Relaxed structures: amorphous La27Hf26Zr24Y23 oxide

A learned potential made each cell by melting and quenching, and DFT then relaxed it at 0 K.

A cell of the glass, with its volume free (Hf9La10O63Y8Zr9), relaxed in r2SCAN+rVV10:
99
Lattice="11.1372 0 0 0 11.1372 0 0 0 11.1372" pbc="T T T"
O 3.409 1.465 0.028
O 5.452 5.795 0.255
O 0.782 2.394 0.538
O 1.064 10.843 0.494
O 9.52 1.253 0.622
O 7.06 11.085 0.706
O 5.611 2.223 0.808
O 2.215 8.045 0.839
O 1.512 5.512 1.077
Zr 7.551 1.947 1.248
O 10.141 4.207 1.178
O 10.621 7.539 1.311
O 7.703 8.264 1.45
Hf 2.684 9.988 1.409
O 4.504 10.9 1.81
O 3.185 3.602 1.903
Hf 11.023 0.64 2.016
Y 6.447 6.491 2.026
O 4.966 8.146 2.032
Zr 3.919 1.677 2.119
Zr 1.077 3.81 2.124
O 9.793 10.094 2.062
Zr 1.224 7.073 2.376
O 2.067 0.828 2.615
O 7.56 3.582 2.557
Y 6.392 9.968 2.618
Zr 9.307 8.133 2.795
O 10.665 2.428 3.055
Hf 9.376 4.385 3.051
O 2.187 8.987 3.182
O 7.525 0.872 3.265
O 0.023 5.338 3.306
O 8.427 6.212 3.256
O 4.927 2.311 3.665
O 2.552 6.293 3.776
O 5.492 6.106 3.891
O 0.035 10.967 4.037
O 1.734 3.609 4.122
O 10.986 7.834 4.087
O 7.992 9.056 4.085
Y 4.09 7.876 4.238
La 3.903 4.344 4.283
O 4.882 9.938 4.34
Y 6.882 2.644 4.479
Hf 1.014 9.354 4.862
O 8.804 3.965 5.014
La 8.905 10.953 5.028
La 1.332 1.647 5.112
La 0.816 5.835 5.537
La 7.173 6.029 5.624
O 2.346 10.599 5.718
O 5.719 4.078 5.846
O 2.22 7.888 5.92
O 3.79 1.675 6
Hf 4.346 10.899 5.958
O 7.776 1.773 6.269
O 5.309 7.461 6.263
O 10.482 1.358 6.354
O 6.345 10.661 6.542
O 11.081 9.649 6.619
O 0.018 3.92 6.77
O 2.656 4.516 6.821
Zr 9.242 3.205 6.929
O 7.851 7.801 7.123
O 8.844 10.448 7.45
Y 4.563 3.013 7.511
O 4.167 9.627 7.541
O 8.137 4.706 7.609
O 0.047 7.08 7.693
Hf 6.124 8.825 7.667
La 3.781 6.379 7.799
Y 1.974 9.207 7.83
Zr 9.67 8.348 7.939
Zr 7.303 0.665 8.005
Zr 10.596 0.314 8.077
Hf 1.276 3.867 8.419
O 1.487 0.039 8.557
O 8.969 1.763 8.642
O 5.662 1.564 8.767
O 5.167 4.703 8.805
O 2.761 2.59 8.948
O 5.595 7.525 9.122
O 0.195 2.098 9.177
O 2.569 7.712 9.249
O 6.785 10.161 9.217
O 10.499 9.703 9.306
O 10.766 4.565 9.532
O 2.303 5.163 9.519
La 7.278 5.613 9.565
O 9.019 7.483 9.68
Hf 1.719 1.156 10.226
La 0.494 6.695 10.279
Y 5.252 0.246 10.6
Hf 10.008 3.033 10.659
O 8.022 3.363 10.835
La 4.003 3.96 10.8
O 3.731 9.842 10.767
Y 4.162 7.731 10.905
La 8.819 9.664 11.01

A cell of the glass, with its volume free (Hf10La10O63Y8Zr8), relaxed in r2SCAN+rVV10:
99
Lattice="11.1114 0 0 0 11.1114 0 0 0 11.1114" pbc="T T T"
O 7.635 6.934 0.18
O 4.886 7.398 0.286
O 1.659 8.162 0.291
Y 6.665 9.08 0.387
O 1.973 5.314 0.736
O 6.883 0.149 0.832
O 1.837 1.079 0.823
O 8.191 3.591 0.862
O 10.831 10.721 1.046
O 10.498 6.361 1.145
O 3.911 9.906 1.144
Zr 3.786 4.558 1.204
O 5.798 4.975 1.231
O 10.521 2.238 1.337
Hf 9.999 4.254 1.284
O 8.722 9.257 1.362
Y 1.739 9.961 1.677
O 6.094 2.426 2.046
Y 8.685 7.274 2.332
La 8.867 0.513 2.548
O 3.288 3.14 2.514
La 4.919 0.597 2.603
Hf 7.095 4.04 2.62
O 6.498 8.21 2.585
Y 1.306 2.157 2.882
O 0.256 4.132 2.872
O 8.824 5.147 2.871
O 3.698 5.864 2.874
La 1.21 6.363 2.856
O 10.818 8.114 3.123
Zr 4.654 7.727 3.219
O 2.562 8.396 3.361
O 2.334 0.157 3.456
O 8.408 2.712 3.615
O 6.946 0.333 3.866
O 4.672 9.736 4.092
O 10.724 1.504 4.276
O 6.145 4.306 4.379
O 9.395 10.076 4.434
Y 10.054 3.819 4.706
O 8.504 7.414 4.671
Zr 2.727 9.851 4.77
La 3.818 4.253 4.942
La 7.039 9.336 4.859
O 11.103 5.974 4.956
O 5.288 7.309 5.031
Zr 10.325 8.181 5.03
O 4.637 1.696 5.305
O 1.864 2.962 5.319
La 7.075 2.199 5.44
O 0.814 9.559 5.508
Hf 10.426 0.181 5.76
O 8.395 4.027 6.219
La 6.96 5.896 6.271
O 2.638 6.15 6.265
O 9 1.263 6.658
O 3.464 10.039 6.713
Hf 0.789 5.746 6.825
O 6.225 10.491 6.792
Hf 4.656 0.613 6.904
O 0.844 0.629 7.018
O 5.02 4.709 6.991
O 10.866 7.466 7.041
O 11.087 3.872 7.099
O 7.351 8.169 7.144
O 9.682 9.698 7.104
Hf 1.555 2.527 7.267
Y 5.239 8.673 7.758
O 6.171 1.688 7.91
O 2.765 3.982 7.882
La 1.149 9.497 8.043
O 3.365 1.512 8.159
Zr 3.571 5.909 8.224
O 8.646 5.985 8.174
Zr 9.073 7.894 8.19
La 8.087 0.015 8.381
La 9.048 3.788 8.583
O 5.575 6.657 8.616
Y 4.86 3.275 8.702
O 1.471 6.043 8.749
O 3.238 7.958 8.666
O 1.116 2.029 9.484
O 6.768 4.058 9.63
O 10.65 10.611 9.611
O 10.64 7.768 9.679
O 8.348 9.178 9.747
O 5.312 9.579 9.683
O 2.512 10.373 9.834
O 8.978 1.668 9.98
O 4.143 4.991 10.103
Hf 2.83 1.159 10.205
O 10.574 4.5 10.419
Hf 6.166 5.898 10.482
Zr 0.64 6.204 10.577
Hf 3.608 8.712 10.584
Hf 10.859 1.216 10.739
O 4.499 2.169 10.703
Zr 10.03 9.205 10.974
Y 6.806 2.163 11.103

A cell of the glass, with its volume free (Hf9La10O63Y8Zr9), relaxed in r2SCAN+rVV10:
99
Lattice="11.1094 0 0 0 11.1094 0 0 0 11.1094" pbc="T T T"
O 4.764 8.352 0.152
O 5.755 10.571 0.249
La 2.522 3.833 0.337
O 8.47 0.08 0.392
Y 9.418 9.079 0.458
La 6.896 4.616 0.726
O 0.99 1.005 1.003
Zr 6.727 1.075 1.006
O 10.886 3.874 0.979
O 4.579 4.681 1.066
La 3.402 10.65 1.103
Zr 10.128 1.291 1.259
O 2.105 8.638 1.308
O 1.806 5.891 1.392
O 10.817 7.553 1.497
Hf 6.341 8.853 1.53
Y 3.944 6.733 1.624
O 8.237 2.332 1.782
O 2.986 2.359 1.925
O 6.153 6.889 2.019
Zr 10.688 5.527 2.136
O 10.269 10.387 2.139
O 8.227 8.557 2.201
O 5.184 1.311 2.269
O 8.742 5.475 2.296
O 7.023 10.719 2.606
Zr 0.722 9.078 2.791
O 4.766 9.473 2.849
Zr 1.599 1.632 3.121
O 10.731 2.28 3.104
O 6.596 3.955 3.091
O 1.928 10.654 3.227
Y 4.454 3.405 3.345
O 4.201 5.778 3.595
Hf 8.016 2.532 3.803
Y 7.05 5.983 3.847
Zr 8.515 9.791 3.786
Hf 5.414 0.037 3.908
O 2.042 3.48 4.05
O 11.096 5.546 4.136
O 8.908 0.777 4.341
O 1.368 7.999 4.295
O 3.517 1.291 4.418
O 6.337 1.802 4.655
O 8.091 7.819 4.742
O 10.397 9.524 4.658
O 8.807 3.881 5.046
Y 11.062 3.527 5.053
La 2.583 6.016 5.051
O 7.017 10.216 5.138
O 0.941 1.446 5.425
La 10.203 7.339 5.612
La 2.521 10.14 5.613
O 4.242 3.813 5.724
O 4.766 10.585 5.805
Y 10.237 0.201 6.041
Hf 2.8 2.464 5.971
O 6.179 5.819 5.981
O 3.454 8.1 6.157
La 5.891 8.333 6.225
O 1.559 4.043 6.473
Y 6.527 0.833 6.615
O 8.651 1.469 7.14
La 8.246 4.092 7.367
Hf 5.104 4.768 7.405
O 3.445 5.92 7.413
O 8.96 6.455 7.414
O 0.906 7.483 7.406
O 9.449 9.744 7.443
O 0.914 10.525 7.41
O 3.31 1.435 7.608
O 6.06 2.851 7.613
O 10.375 3.946 8.02
Hf 2.858 7.752 8.205
O 6.935 8.441 8.263
Y 1.704 4.838 8.443
O 4.281 9.078 8.429
Hf 10.991 9.019 8.488
O 6.151 0.149 8.746
O 6.508 5.592 8.693
O 3.92 3.804 9.019
Zr 8.1 6.925 9.104
La 8.643 0.355 9.172
Zr 4.794 1.989 9.164
La 1.373 0.823 9.401
O 1.212 3.071 9.627
O 1.667 8.826 9.604
Hf 5.756 9.346 9.672
O 9.995 7.785 9.813
O 2.781 6.495 9.862
O 10.607 10.401 9.954
Hf 10.344 3.934 10.078
O 8.629 5.038 10.125
O 0.402 5.597 10.128
O 3.475 1.045 10.374
O 9.905 1.96 10.358
O 6.254 2.42 10.653
O 7.402 8.437 10.754
Zr 1.207 7.262 10.958

A cell of the glass, with its volume free (Hf10La10O63Y8Zr8), relaxed in r2SCAN+rVV10:
99
Lattice="11.4149 0 0 0 11.4149 0 0 0 11.4149" pbc="T T T"
O 9.413 9.227 0.063
O 9.606 1.216 0.339
La 7.311 8.216 0.283
O 3.068 9.403 0.252
La 2.48 5.056 0.658
Y 4.775 10.821 0.667
O 2.892 0.861 0.797
Hf 10.607 7.537 0.774
O 7.187 5.913 0.924
O 0.127 5.794 1.171
Hf 1.381 10.012 1.199
O 0.737 2.956 1.485
O 9.22 4.35 1.583
O 5.507 8.928 1.706
La 5.684 2.816 1.783
O 11.283 8.97 2.189
O 9.128 7.399 2.294
O 5.328 0.613 2.354
Y 10.128 0.783 2.375
Zr 2.127 1.855 2.43
O 3.42 3.423 2.407
O 0.947 0.126 2.637
Hf 11 4.309 2.609
O 3.52 6.399 2.614
Hf 8.018 5.658 2.722
O 8.069 1.39 2.863
Hf 4.138 8.226 2.949
O 2.616 9.489 2.98
O 6.957 4.054 3.518
O 10.674 2.52 3.715
O 0.876 5.214 3.757
Hf 9.819 8.828 3.764
O 7.748 9.387 3.799
Y 6.743 11.346 3.849
O 6.583 6.517 3.949
O 9.556 5.024 4.042
O 10.12 10.743 4.153
O 1.99 2.225 4.458
Y 8.601 2.779 4.53
La 3.013 4.636 4.468
Y 1.088 10.312 4.565
O 4.949 8.641 4.74
O 0.1 8.411 4.861
Hf 7.061 8.057 5.154
O 5.123 0.063 5.335
O 4.892 3.375 5.309
Hf 6.174 4.901 5.331
O 9.042 7.718 5.316
O 7.78 0.943 5.566
La 11.01 6.203 5.583
Zr 0.581 2.474 5.906
O 0.234 0.349 6.105
O 4.493 5.869 6.138
O 7.44 3.718 6.243
O 1.278 4.42 6.305
Zr 4.45 9.96 6.398
O 2.485 10.477 6.394
O 9.975 2.468 6.493
Y 9.478 0.225 6.741
O 7.024 6.453 6.654
O 6.474 9.04 6.815
La 5.827 1.723 6.898
O 9.933 5.648 7.541
O 1.408 2.092 7.694
Zr 5.33 6.944 7.749
O 3.908 8.322 7.752
Y 8.846 3.787 7.938
Hf 1.338 11.387 7.865
O 5.179 10.958 8.038
O 7.918 0.216 8.314
La 2.53 4.435 8.372
Y 8.622 7.063 8.482
O 9.082 9.237 8.641
O 0.766 9.514 8.586
O 4.32 2.846 8.702
Zr 6.864 9.969 8.678
O 10.802 0.294 8.783
O 7.007 2.687 8.753
O 4.728 5.549 8.977
O 7.559 5.212 9.341
O 6.616 7.901 9.26
O 2.582 0.313 9.401
La 2.486 8.345 9.667
Zr 5.812 3.996 9.779
Zr 10.643 9.921 9.941
O 9.698 3.468 9.98
O 2.183 6.11 9.988
Zr 3.511 1.828 10.331
O 2.005 3.235 10.361
La 7.73 1.215 10.527
La 0.015 1.943 10.519
O 9.379 6.683 10.713
O 6.605 10.319 10.688
O 5.349 1.311 11.024
Hf 8.627 4.781 11.1
O 0.55 8.544 11.099
O 7.127 3.405 11.344
O 4.44 3.824 11.296
O 0.298 11.107 11.338

A cell of the glass, with its volume free (Hf9La9O63Y9Zr9), relaxed in r2SCAN+rVV10:
99
Lattice="11.0398 0 0 0 11.0398 0 0 0 11.0398" pbc="T T T"
Hf 10.722 3.275 0.189
O 6.717 7.813 0.232
O 8.677 9.918 0.424
O 0.847 5.037 0.95
La 2.878 10.729 0.919
O 1.296 2.298 1.124
O 7.013 2.623 1.298
O 9.863 1.546 1.405
Y 2.763 4.017 1.445
O 9.469 4.373 1.419
O 9.551 7.275 1.537
O 4.023 1.929 1.608
O 0.451 10.444 1.577
O 6.697 5.405 1.809
O 6.465 9.947 1.753
Hf 7.898 8.321 1.882
Y 7.847 0.679 2.007
O 3.687 6.143 2.057
O 0.979 7.685 2.1
O 3.74 9.093 2.402
Zr 7.848 3.878 2.581
Zr 0.346 1.483 2.74
Y 10.73 5.744 2.8
Zr 10.809 9.099 3.115
O 8.863 9.719 3.075
Hf 2.699 7.571 3.162
O 2.251 0.761 3.288
O 3.615 3.804 3.548
O 6.969 7.599 3.546
O 5.969 0.952 3.573
Y 5.399 5.632 3.61
Hf 4.06 1.776 3.704
O 0.556 3.281 3.737
O 8.563 2.192 3.803
La 5.459 9.544 3.949
O 6.441 3.795 4.033
O 9.04 5.059 4.111
O 1.617 5.946 4.204
O 10.91 10.936 4.179
O 10.272 7.548 4.34
O 1.605 8.979 4.417
O 4.221 7.355 4.517
O 3.92 0.039 5.059
Hf 6.901 2.099 5.101
Zr 2.325 4.159 5.172
Zr 1.806 10.966 5.246
Y 8.315 6.864 5.285
La 9.98 3.378 5.489
O 2.459 2.116 5.57
O 4.978 2.404 5.58
O 7.797 0.325 5.759
O 6.255 6.025 5.863
Y 0.775 7.146 5.997
Zr 9.734 10.489 6.165
O 3.679 5.091 6.296
O 0.124 0.884 6.361
O 8.35 8.794 6.371
O 5.477 8.913 6.438
Hf 4.499 7.113 6.532
O 7.538 3.341 6.645
O 1.018 4.611 6.69
O 9.949 6.318 6.923
O 2.704 7.79 6.916
O 11.036 9.072 6.949
Hf 4.078 1.276 6.951
Zr 6.884 10.079 7.247
O 2.528 10.986 7.248
Hf 6.454 4.915 7.627
O 5.838 0.731 7.746
O 10.148 3.125 7.658
O 9.002 10.798 8.014
O 7.705 6.155 8.312
La 1.051 1.715 8.374
O 3.455 2.555 8.361
O 4.831 6.125 8.393
Y 9.239 8.128 8.427
Zr 10.649 5.032 8.472
Y 2.893 4.778 8.573
La 8.306 2.06 8.73
La 1.922 9.117 8.673
O 1.263 6.342 8.863
O 7.158 9.089 8.942
O 6.542 3.782 9.323
O 0.977 3.773 9.58
O 9.852 6.476 9.791
O 9.356 3.962 9.866
O 10.816 8.973 9.864
O 10.32 1.522 9.965
O 1.459 11.032 10.059
O 7.175 0.809 10.498
O 4.705 10.612 10.497
La 5.277 2.24 10.643
O 3.827 4.563 10.663
La 7.917 5.534 10.716
O 2.656 8.124 10.7
Hf 6.578 9.953 10.688
Zr 10.488 10.745 10.862
La 4.51 6.857 11.009
Y 0.568 7.113 10.977
